Relaxed structures from a DFT study of interstitial C near the interface of SiO2 on 4H-SiC(1-100)

They can include metastable forms and reference structures, such as a clean host or a free molecule. Learned potentials proposed many of the starting structures, and made any amorphous part.

A periodic cell (C81H4O69Si112), relaxed in HSE06:
266
Lattice="12.3112 0 0 0 10.0772 0 -0.1149 0.7693 25.09" pbc="T T T"
Si 7.638 5.177 0.2
Si 4.544 5.281 0.17
C 7.778 7.081 0.214
C 4.624 7.196 0.165
H 3.063 10.031 0.18
Si 1.498 5.3 0.324
C 1.51 7.189 0.257
Si 10.767 5.152 0.362
C 10.757 7.043 0.379
Si 6.118 2.695 1.145
Si 3.049 2.789 1.116
C 9.169 4.546 1.134
C 6.091 4.58 1.056
Si 3.08 7.765 1.141
Si 6.183 7.774 1.066
Si 0.005 2.654 1.167
Si 9.204 2.702 1.236
C 0.009 4.54 1.179
C 3.057 4.681 1.181
Si 9.232 7.762 1.213
Si 12.298 7.765 1.193
C 3.068 9.633 1.204
C 12.256 9.644 1.204
C 6.189 9.658 1.17
C 9.213 9.658 1.192
Si 1.525 0.199 2.044
Si 4.616 0.207 2.029
C 1.555 2.091 2.027
C 4.571 2.106 2.004
Si 7.685 0.194 2.099
Si 10.745 0.191 2.104
C 7.653 2.089 2.074
C 10.764 2.085 2.075
Si 6.134 5.219 2.877
Si 9.203 5.214 2.92
Si 3.076 5.253 2.945
C -0.001 7.104 2.947
C 3.085 7.14 2.92
C 6.174 7.118 2.857
Si -0.002 5.203 2.95
C 9.23 7.11 2.956
Si 1.545 2.709 3.81
Si 4.598 2.712 3.798
Si 7.675 2.709 3.832
Si 10.767 2.706 3.835
C 1.545 4.597 3.829
C 4.613 4.603 3.805
C 7.667 4.596 3.801
C 10.752 4.593 3.812
Si 1.545 7.749 3.817
Si 7.687 7.737 3.815
Si 10.772 7.733 3.838
Si 4.633 7.754 3.785
C 1.531 9.637 3.818
C 4.623 9.643 3.807
C 7.692 9.625 3.85
C 10.761 9.623 3.855
Si -0.001 0.187 4.713
Si 3.077 0.187 4.698
Si 6.15 0.19 4.712
Si 9.228 0.183 4.733
C 0.002 2.082 4.696
C 3.074 2.082 4.699
C 6.137 2.083 4.694
C 9.224 2.08 4.713
Si 1.546 5.226 5.599
Si 4.623 5.228 5.583
Si 7.685 5.225 5.585
Si 10.765 5.224 5.589
C 1.553 7.121 5.589
C 4.633 7.125 5.57
C 7.692 7.118 5.587
C 10.774 7.115 5.604
Si 0 2.706 6.466
Si 3.078 2.706 6.471
Si 6.155 2.707 6.464
Si 9.236 2.706 6.487
C 0.001 4.593 6.458
C 3.09 4.597 6.489
C 6.149 4.594 6.469
C 9.228 4.594 6.471
Si 0.012 7.743 6.471
Si 3.094 7.742 6.472
Si 6.164 7.745 6.475
Si 9.231 7.741 6.482
C 0.004 9.63 6.482
C 3.081 9.632 6.476
C 6.159 9.633 6.483
C 9.238 9.63 6.498
C 1.531 2.078 7.346
C 4.622 2.081 7.338
C 7.691 2.082 7.357
C 10.786 2.083 7.367
Si 1.539 10.263 7.364
Si 4.62 10.263 7.358
Si 7.7 10.265 7.371
Si 10.783 10.269 7.373
Si -0.001 5.218 8.231
Si 6.164 5.22 8.247
C 0.021 7.113 8.233
C 6.174 7.114 8.248
Si 3.096 5.221 8.277
Si 9.242 5.217 8.257
C 3.103 7.117 8.255
C 9.236 7.117 8.254
Si 1.524 2.695 9.115
Si 4.633 2.708 9.095
Si 7.709 2.716 9.13
C 1.529 4.585 9.121
C 7.684 4.604 9.118
C 10.798 4.597 9.126
Si 1.552 7.74 9.124
Si 4.651 7.733 9.136
Si 10.793 7.742 9.101
C 1.538 9.626 9.143
C 4.631 9.62 9.129
C 7.707 9.627 9.144
C 10.794 9.631 9.143
Si 10.789 2.711 9.153
C 4.648 4.595 9.182
Si 7.701 7.74 9.151
C 3.087 2.046 9.918
C 6.151 2.086 9.989
C 9.244 2.06 9.996
Si 3.089 10.227 10.008
Si 6.165 10.278 9.996
Si 9.255 10.273 10.016
C 0.024 2.09 10.083
Si 0.008 10.267 10.058
Si 1.504 5.226 10.883
Si 7.762 5.196 10.92
Si 10.73 5.205 10.937
C 1.556 7.12 10.896
C 4.688 7.116 10.925
C 10.798 7.125 10.854
Si 4.682 5.222 10.998
C 7.71 7.13 10.972
Si 3.063 2.699 11.617
C 3.049 4.588 11.729
C 9.238 4.559 11.687
Si 0.003 7.744 11.746
Si 9.305 7.796 11.677
Si 6.121 2.687 11.756
Si 9.269 2.764 11.755
Si 3.124 7.691 11.766
Si 6.17 7.828 11.815
C 3.101 9.565 11.8
C 6.173 9.698 11.771
C 9.262 9.652 11.823
Si 0.017 2.743 11.896
C -0.024 4.634 11.868
C 6.26 4.572 11.924
C 0.001 9.608 11.852
C 1.639 2.025 12.649
C 4.543 2.111 12.622
C 7.693 2.135 12.637
C 10.771 2.076 12.675
Si 1.575 10.199 12.678
Si 4.612 10.299 12.653
Si 7.71 10.317 12.664
Si 10.789 10.294 12.751
O 3.232 6.918 13.224
O 12.234 7.09 13.247
O 9.531 7.187 13.286
Si 2.911 5.33 13.428
O 6.155 7.543 13.489
Si 0.018 5.489 13.552
H 10.694 2.464 13.699
Si 7.067 4.483 13.662
O 7.617 2.943 13.849
O 2.119 2.444 13.961
C 8.535 6.806 13.981
O 8.356 5.563 14.102
H 4.651 9.847 14.062
Si 3.739 2.777 14.155
O 1.483 5.223 14.157
O 7.671 9.616 14.158
O 1.657 9.655 14.209
O 3.855 4.398 14.342
O 10.753 9.844 14.333
Si 7.269 8.107 14.548
O 11.314 5.101 14.763
O 6.184 4.744 14.957
O 4.251 2.146 15.532
Si 1.606 8.97 15.667
O 2.601 7.684 15.806
Si 11.008 9.428 15.875
O 0.062 8.55 15.971
O 7.204 8.014 16.145
Si 11.228 4.69 16.327
O 10.884 3.109 16.432
Si 5.904 5.082 16.494
O 4.914 6.37 16.49
O 9.699 8.673 16.463
O 2.123 10.075 16.749
O 11.262 0.612 16.839
Si 3.823 7.485 16.867
Si 4.08 2.825 16.993
O 2.8 3.805 17.05
O 10.011 5.479 17.036
O 0.324 4.918 17.129
O 7.337 5.309 17.149
O 4.452 8.994 17.085
O 5.319 3.802 17.292
Si 8.32 8.428 17.295
Si 11.536 2.043 17.463
O 0.783 2.404 17.684
Si 3.423 10.114 17.723
Si 1.397 3.901 17.819
O 4.001 1.529 17.954
Si 8.685 5.558 17.965
O 7.702 9.737 18.044
O 3.162 7.068 18.286
O 8.553 7.166 18.317
O 10.921 2.199 18.941
O 8.759 4.402 19.114
O 3.048 9.568 19.198
O 1.709 4.316 19.348
Si 3.28 8.012 19.598
Si 7.975 10.263 19.579
O 9.54 9.809 19.661
O 7.842 1.835 19.842
O 4.79 7.836 20.137
Si 8.499 3.311 20.325
O 11.686 8.211 20.389
Si 11.214 2.22 20.537
O 6.974 9.367 20.533
O 2.076 7.599 20.558
Si 10.644 9.415 20.774
Si 1.161 4.361 20.87
O 11.474 0.704 21.048
O 0.147 3.114 21.025
O 9.857 2.889 21.101
O 0.349 5.761 21.062
Si 0.583 7.364 21.115
Si 6.072 8.102 21.083
O 6.905 6.717 21.239
O 7.729 4.237 21.438
O 2.404 4.175 21.93
O 9.663 9.01 21.979
Si 7.769 5.696 22.171
O 9.214 6.462 22.348
O 5.454 8.339 22.542
O 0.6 7.905 22.621
Si 9.361 7.912 23.09
O 2.932 8.988 23.143
Si 2.741 4.525 23.483
Si 4.468 8.944 23.64
O 4.095 5.43 23.747
O 7.303 5.504 23.721
Si 1.408 8.803 23.673
O 0.77 10.313 23.698
O 4.983 10.5 23.753
O 7.663 0.907 23.876
O 10.506 0.881 23.911
O 1.464 5.438 23.912
O 7.989 8.25 23.929
H 10.701 5.515 24.037
O 10.635 8.128 24.067
Si 11.993 1.047 24.582
Si 6.189 1.121 24.57
Si 9.084 1.215 24.62
O 2.867 3.278 24.556
O -0.078 2.662 24.778
O 5.978 2.729 24.757
O 9.093 2.834 24.826

A periodic cell (C81H4O69Si112), relaxed in HSE06:
266
Lattice="12.3112 0 0 0 10.0772 0 -0.1149 0.7693 25.09" pbc="T T T"
Si 7.628 5.166 0.2
Si 4.533 5.275 0.185
C 7.77 7.07 0.213
C 4.61 7.187 0.174
H 3.041 10.019 0.185
Si 1.484 5.287 0.326
C 1.495 7.176 0.254
Si 10.753 5.139 0.366
C 10.748 7.031 0.383
Si 6.102 2.685 1.147
Si 3.033 2.779 1.126
C 9.156 4.535 1.139
C 6.08 4.571 1.061
Si 3.061 7.754 1.143
Si 6.172 7.765 1.066
Si 12.3 2.641 1.169
Si 9.19 2.69 1.238
C -0.005 4.527 1.184
C 3.04 4.671 1.192
Si 9.22 7.75 1.213
Si 12.286 7.752 1.197
C 3.049 9.622 1.209
C 6.174 9.648 1.173
C 9.197 9.646 1.196
C 12.239 9.631 1.208
Si 1.505 0.187 2.05
Si 4.598 0.196 2.03
C 1.536 2.079 2.034
C 4.556 2.094 2.008
Si 7.67 0.183 2.1
Si 10.728 0.179 2.106
C 7.638 2.078 2.075
C 10.748 2.073 2.079
Si 6.116 5.209 2.879
Si 9.185 5.203 2.922
C 3.06 7.129 2.926
C 6.156 7.108 2.86
Si 3.051 5.242 2.953
Si 12.289 5.192 2.954
C 9.214 7.099 2.958
C 12.292 7.092 2.952
Si 1.519 2.697 3.815
Si 4.576 2.701 3.798
Si 7.657 2.697 3.832
Si 10.747 2.694 3.837
C 1.517 4.586 3.842
C 4.591 4.591 3.806
C 7.649 4.585 3.804
C 10.732 4.581 3.818
Si 1.52 7.738 3.826
Si 4.611 7.743 3.784
Si 7.67 7.726 3.816
Si 10.753 7.722 3.841
C 1.505 9.626 3.825
C 4.601 9.632 3.808
C 7.674 9.614 3.853
C 10.741 9.611 3.859
Si 3.053 0.175 4.698
Si 6.129 0.178 4.709
Si 9.209 0.172 4.736
Si 12.285 0.175 4.722
C 3.049 2.07 4.696
C 6.117 2.07 4.689
C 9.205 2.069 4.716
C 12.287 2.071 4.707
Si 1.51 5.215 5.612
Si 4.593 5.217 5.579
Si 7.664 5.215 5.584
Si 10.741 5.214 5.594
C 1.519 7.109 5.602
C 4.605 7.113 5.568
C 7.673 7.107 5.59
C 10.751 7.104 5.609
Si 3.046 2.694 6.464
Si 6.128 2.693 6.454
Si 9.213 2.694 6.487
Si 12.28 2.695 6.477
C 3.057 4.584 6.487
C 6.124 4.58 6.458
C 9.208 4.583 6.477
C 12.272 4.583 6.49
Si -0.022 7.73 6.491
Si 3.065 7.731 6.473
Si 6.138 7.734 6.468
Si 9.211 7.731 6.488
C -0.028 9.619 6.495
C 3.05 9.62 6.474
C 6.135 9.621 6.479
C 9.217 9.619 6.503
C 1.5 2.067 7.348
C 4.591 2.066 7.318
C 7.668 2.067 7.346
Si 4.591 10.249 7.347
C 10.754 2.075 7.389
Si 1.51 10.25 7.368
Si 7.676 10.252 7.367
Si 10.753 10.254 7.393
Si 6.125 5.213 8.222
C 6.149 7.104 8.234
Si 3.057 5.211 8.27
Si 9.214 5.215 8.255
Si 12.267 5.212 8.27
C -0.025 7.104 8.265
C 3.07 7.104 8.255
C 9.216 7.108 8.264
Si 1.49 2.683 9.114
Si 4.595 2.693 9.067
Si 7.668 2.694 9.111
C 1.494 4.573 9.135
C 7.659 4.581 9.083
Si 1.523 7.729 9.133
Si 4.626 7.72 9.129
Si 7.676 7.736 9.142
C 1.503 9.615 9.145
C 4.597 9.603 9.111
C 7.684 9.621 9.14
Si 10.757 2.696 9.176
C 4.611 4.582 9.152
C 10.732 4.586 9.199
Si 10.751 7.733 9.156
C 10.758 9.624 9.173
C 3.055 2.032 9.897
C 6.112 2.058 9.943
C 9.2 2.066 10.014
Si 3.06 10.213 9.998
Si 6.129 10.254 9.978
C -0.009 2.08 10.095
Si -0.02 10.254 10.078
Si 9.216 10.255 10.05
Si 7.644 5.22 10.825
Si 1.488 5.22 10.899
C 1.536 7.11 10.902
C 4.67 7.101 10.911
C 7.673 7.118 10.927
C 10.757 7.127 10.938
Si 4.648 5.208 10.959
Si 10.732 5.24 11
Si 3.037 2.683 11.592
Si 6.069 2.663 11.693
C 3.039 4.572 11.72
C 6.136 9.673 11.741
Si 9.212 2.682 11.782
C 6.203 4.536 11.834
C 9.118 4.569 11.768
Si -0.003 7.739 11.786
Si 3.116 7.68 11.756
Si 6.168 7.803 11.817
Si 9.218 7.767 11.807
C 3.072 9.553 11.782
Si -0.006 2.736 11.908
C -0.036 4.629 11.91
C -0.021 9.607 11.876
C 9.214 9.665 11.854
C 1.62 2.031 12.639
C 4.518 2.078 12.567
C 7.608 2.116 12.616
Si 4.588 10.269 12.63
C 10.739 2.078 12.694
Si 1.567 10.201 12.684
Si 7.636 10.322 12.663
Si 10.762 10.284 12.787
O 8.666 4.994 13.104
O 3.287 6.908 13.209
O 0.021 7.068 13.274
Si 3.002 5.318 13.424
Si 7.138 4.45 13.496
O 6.304 7.529 13.461
Si 0.107 5.474 13.605
H 10.678 2.467 13.719
C 9.069 7.457 13.725
O 2.131 2.505 13.918
O 7.335 2.844 13.85
H 4.622 9.823 14.037
Si 3.768 2.764 14.099
O 1.589 5.208 14.176
O 1.703 9.683 14.213
O 7.525 9.762 14.194
O 4.022 4.386 14.288
O 10.79 9.861 14.37
O 9.949 7.08 14.456
Si 7.46 8.153 14.465
O 11.45 4.979 14.793
O 6.632 5.128 14.838
O 4.2 2.079 15.468
Si 1.7 8.98 15.667
O 2.717 7.709 15.768
Si 11.125 9.433 15.906
O 0.165 8.524 15.959
O 7.43 7.959 16.069
Si 11.337 4.673 16.375
Si 6.091 5.164 16.362
O 5.025 6.387 16.423
O 10.996 3.096 16.497
O 9.838 8.809 16.631
O 2.241 10.083 16.738
O 11.523 0.626 16.802
Si 3.945 7.508 16.823
Si 4.196 2.834 16.9
O 5.487 3.78 16.942
O 4.581 9.012 17.046
O 2.954 3.85 17.088
O 10.126 5.459 17.085
O 0.446 4.927 17.152
O 7.413 5.306 17.23
Si 8.422 8.422 17.303
Si 11.696 2.035 17.489
O 0.934 2.427 17.722
Si 3.563 10.141 17.685
Si 1.535 3.926 17.84
O 4.165 1.557 17.898
Si 8.788 5.56 17.992
O 7.712 9.689 18.063
O 3.272 7.096 18.241
O 8.661 7.166 18.337
O 11.044 2.133 18.953
O 8.853 4.397 19.142
O 3.185 9.602 19.165
O 1.823 4.334 19.374
Si 3.344 8.035 19.561
Si 7.997 10.251 19.58
O 9.569 9.828 19.676
O 7.874 1.83 19.837
O 4.823 7.819 20.163
Si 8.553 3.295 20.326
O 11.703 8.205 20.369
O 2.091 7.649 20.477
Si 11.28 2.193 20.55
O 7.005 9.363 20.56
Si 10.671 9.409 20.777
Si 1.216 4.361 20.869
O 0.203 3.113 21.022
O 0.409 5.766 21.04
O 11.519 0.682 21.088
O 9.911 2.855 21.093
Si 0.62 7.374 21.073
Si 6.104 8.095 21.102
O 6.934 6.707 21.257
O 7.776 4.216 21.444
O 2.44 4.166 21.948
O 9.689 8.985 21.978
Si 7.794 5.674 22.176
O 9.238 6.439 22.369
O 0.631 7.897 22.588
O 5.475 8.328 22.564
Si 9.38 7.897 23.092
O 2.934 8.978 23.147
Si 2.745 4.513 23.498
Si 4.468 8.931 23.643
O 7.31 5.483 23.724
Si 1.405 8.79 23.665
O 0.763 10.298 23.705
O 4.093 5.421 23.766
O 4.97 10.491 23.759
O 7.65 0.895 23.88
O 10.493 0.865 23.916
O 1.459 5.42 23.919
O 8.008 8.241 23.934
H 10.689 5.496 24.045
O 10.654 8.114 24.073
Si 11.981 1.031 24.583
Si 6.176 1.113 24.572
Si 9.071 1.202 24.622
O 2.861 3.265 24.57
O -0.092 2.647 24.782
O 5.964 2.72 24.761
O 9.082 2.821 24.829

A periodic cell (C81H4O69Si112, charge -1, net moment 1 μB), relaxed in HSE06:
266
Lattice="12.3112 0 0 0 10.0772 0 -0.1149 0.7693 25.09" pbc="T T T"
Si 7.639 5.178 0.201
Si 4.545 5.28 0.17
C 7.78 7.082 0.215
C 4.625 7.195 0.166
H 3.065 10.03 0.18
Si 1.499 5.3 0.326
C 1.511 7.189 0.257
Si 10.768 5.151 0.364
C 10.758 7.042 0.381
Si 6.119 2.693 1.146
Si 3.05 2.788 1.115
C 9.17 4.545 1.133
C 6.092 4.579 1.054
Si 3.081 7.764 1.143
Si 6.186 7.773 1.069
Si 0.007 2.653 1.168
Si 9.206 2.7 1.237
C 0.01 4.539 1.179
C 3.059 4.68 1.18
Si 9.234 7.761 1.216
Si 12.3 7.764 1.196
C 3.07 9.632 1.203
C 12.257 9.643 1.204
C 6.191 9.657 1.17
C 9.214 9.656 1.193
Si 1.527 0.197 2.046
Si 4.617 0.206 2.032
C 1.557 2.089 2.025
C 4.572 2.104 2.002
Si 7.687 0.192 2.102
Si 10.746 0.19 2.107
C 7.654 2.088 2.072
C 10.766 2.083 2.074
Si 6.136 5.218 2.878
Si 9.204 5.213 2.922
Si 3.078 5.251 2.946
C 0.002 7.102 2.946
C 3.088 7.138 2.918
C 6.176 7.117 2.857
Si 0 5.201 2.953
C 9.232 7.108 2.956
Si 1.547 2.707 3.811
Si 4.6 2.71 3.8
Si 7.677 2.706 3.835
Si 10.769 2.704 3.836
C 1.548 4.595 3.826
C 4.615 4.601 3.803
C 7.668 4.594 3.799
C 10.754 4.591 3.81
Si 1.548 7.747 3.82
Si 7.689 7.735 3.82
Si 10.774 7.731 3.842
Si 4.636 7.752 3.789
C 1.533 9.636 3.817
C 4.625 9.641 3.806
C 7.693 9.623 3.85
C 10.763 9.621 3.854
Si 0.002 0.185 4.716
Si 3.08 0.184 4.701
Si 6.152 0.187 4.717
Si 9.23 0.181 4.737
C 0.005 2.079 4.692
C 3.076 2.08 4.697
C 6.138 2.081 4.692
C 9.226 2.078 4.71
Si 1.55 5.224 5.6
Si 4.626 5.225 5.585
Si 7.687 5.223 5.589
Si 10.767 5.221 5.592
C 1.557 7.119 5.586
C 4.636 7.122 5.568
C 7.694 7.115 5.586
C 10.776 7.113 5.603
Si 0.003 2.704 6.467
Si 3.081 2.704 6.474
Si 6.157 2.704 6.468
Si 9.238 2.703 6.49
C 0.006 4.59 6.452
C 3.093 4.594 6.487
C 6.151 4.591 6.467
C 9.231 4.591 6.469
Si 0.014 7.74 6.473
Si 3.098 7.739 6.475
Si 6.167 7.741 6.482
Si 9.232 7.737 6.489
C 0.007 9.628 6.478
C 3.084 9.629 6.474
C 6.161 9.63 6.482
C 9.24 9.627 6.496
C 1.534 2.075 7.343
C 4.624 2.078 7.336
C 7.693 2.078 7.354
C 10.789 2.08 7.361
Si 1.542 10.26 7.367
Si 4.623 10.259 7.364
Si 7.702 10.261 7.378
Si 10.785 10.265 7.376
Si 0.002 5.216 8.23
C 0.024 7.11 8.226
C 6.177 7.111 8.248
Si 3.101 5.218 8.281
Si 6.168 5.217 8.253
Si 9.244 5.213 8.263
C 3.108 7.114 8.252
C 9.237 7.114 8.254
Si 1.526 2.692 9.117
Si 4.638 2.705 9.101
Si 7.712 2.714 9.135
C 1.532 4.581 9.116
C 7.687 4.6 9.116
C 10.805 4.592 9.115
Si 1.555 7.736 9.122
Si 4.656 7.728 9.146
Si 10.796 7.737 9.107
C 1.541 9.624 9.139
C 4.633 9.616 9.128
C 7.708 9.622 9.142
C 10.797 9.627 9.138
Si 10.79 2.708 9.154
C 4.65 4.593 9.181
Si 7.704 7.734 9.169
C 3.09 2.042 9.916
C 9.248 2.05 9.985
C 6.154 2.082 9.989
Si 3.092 10.223 10.012
Si 6.17 10.274 10.004
Si 9.257 10.262 10.024
C 0.027 2.087 10.079
Si 0.008 10.263 10.059
C 10.804 7.122 10.844
Si 1.506 5.224 10.882
Si 7.764 5.198 10.933
Si 10.732 5.206 10.934
C 1.56 7.117 10.885
C 4.69 7.113 10.93
Si 4.696 5.218 11.008
C 7.706 7.126 10.973
Si 3.067 2.695 11.618
Si 9.27 2.761 11.748
C 9.25 4.546 11.664
C 3.05 4.583 11.724
Si 0.002 7.739 11.738
Si 9.306 7.759 11.727
Si 6.129 2.695 11.764
Si 3.126 7.685 11.764
Si 6.176 7.819 11.847
C 0.002 9.604 11.847
C 3.102 9.56 11.8
C 9.261 9.643 11.814
C 6.175 9.695 11.769
Si 0.017 2.741 11.898
C -0.022 4.632 11.864
C 6.263 4.569 11.925
C 1.641 2.019 12.646
C 4.545 2.108 12.62
C 7.699 2.134 12.63
C 10.773 2.069 12.666
Si 1.573 10.193 12.674
Si 4.619 10.295 12.654
Si 7.716 10.313 12.669
Si 10.779 10.284 12.745
O 3.212 6.911 13.222
O -0.023 7.093 13.241
O 9.592 7.182 13.249
Si 2.9 5.322 13.424
Si 0.013 5.494 13.547
O 6.119 7.571 13.508
H 10.687 2.459 13.688
Si 7.121 4.517 13.682
O 7.637 2.946 13.832
O 2.125 2.428 13.961
O 8.321 5.541 14.141
C 8.605 6.851 14.101
H 4.643 9.852 14.064
Si 3.745 2.774 14.152
O 1.474 5.2 14.154
O 1.65 9.649 14.208
O 7.676 9.622 14.155
O 3.835 4.393 14.345
O 10.756 9.857 14.334
Si 7.326 8.077 14.53
O 11.318 5.112 14.765
O 6.149 4.66 14.954
O 4.246 2.145 15.536
Si 1.59 8.963 15.662
O 2.588 7.679 15.811
Si 10.994 9.434 15.873
O 0.047 8.546 15.973
O 7.152 8.072 16.144
Si 11.221 4.708 16.323
O 10.886 3.123 16.433
Si 5.899 5.064 16.47
O 4.905 6.355 16.477
O 9.686 8.725 16.503
O 2.108 10.071 16.746
O 11.288 0.624 16.828
Si 3.825 7.478 16.853
Si 4.078 2.828 16.992
O 2.796 3.809 17.049
O 0.321 4.931 17.13
O 7.327 5.306 17.135
O 10.022 5.489 17.066
O 4.441 8.992 17.082
O 5.309 3.805 17.313
Si 8.28 8.446 17.271
Si 11.536 2.054 17.454
O 0.78 2.418 17.702
Si 3.412 10.114 17.711
Si 1.394 3.915 17.814
Si 8.668 5.577 17.946
O 3.986 1.529 17.953
O 7.678 9.752 18.058
O 3.172 7.063 18.283
O 8.521 7.181 18.302
O 10.911 2.199 18.933
O 8.736 4.423 19.113
O 3.041 9.569 19.192
O 1.711 4.335 19.346
Si 3.281 8.014 19.586
Si 7.965 10.275 19.579
O 9.531 9.825 19.671
O 7.833 1.847 19.848
O 4.787 7.847 20.144
Si 8.491 3.328 20.313
O 11.688 8.227 20.391
Si 11.207 2.232 20.525
O 2.076 7.601 20.551
O 6.972 9.381 20.552
Si 10.641 9.428 20.772
Si 1.157 4.371 20.861
O 0.142 3.124 21.015
O 11.468 0.719 21.051
O 9.854 2.909 21.09
O 0.345 5.77 21.064
Si 0.584 7.373 21.108
Si 6.071 8.111 21.084
O 6.906 6.727 21.242
O 7.724 4.242 21.442
O 2.398 4.18 21.929
O 9.67 9.014 21.984
Si 7.768 5.701 22.169
O 9.216 6.465 22.348
O 5.455 8.337 22.548
O 0.605 7.909 22.618
Si 9.365 7.915 23.089
O 2.934 8.991 23.146
Si 2.738 4.527 23.48
Si 4.47 8.943 23.643
O 4.093 5.432 23.745
O 7.303 5.51 23.72
Si 1.409 8.803 23.674
O 0.772 10.314 23.699
O 4.985 10.5 23.754
O 7.665 0.906 23.877
O 10.507 0.881 23.913
O 1.463 5.441 23.912
O 7.995 8.252 23.931
H 10.702 5.516 24.039
O 10.638 8.126 24.069
Si 11.994 1.047 24.584
Si 6.191 1.12 24.572
Si 9.085 1.213 24.623
O 2.866 3.28 24.553
O -0.077 2.662 24.777
O 5.98 2.728 24.756
O 9.094 2.833 24.826
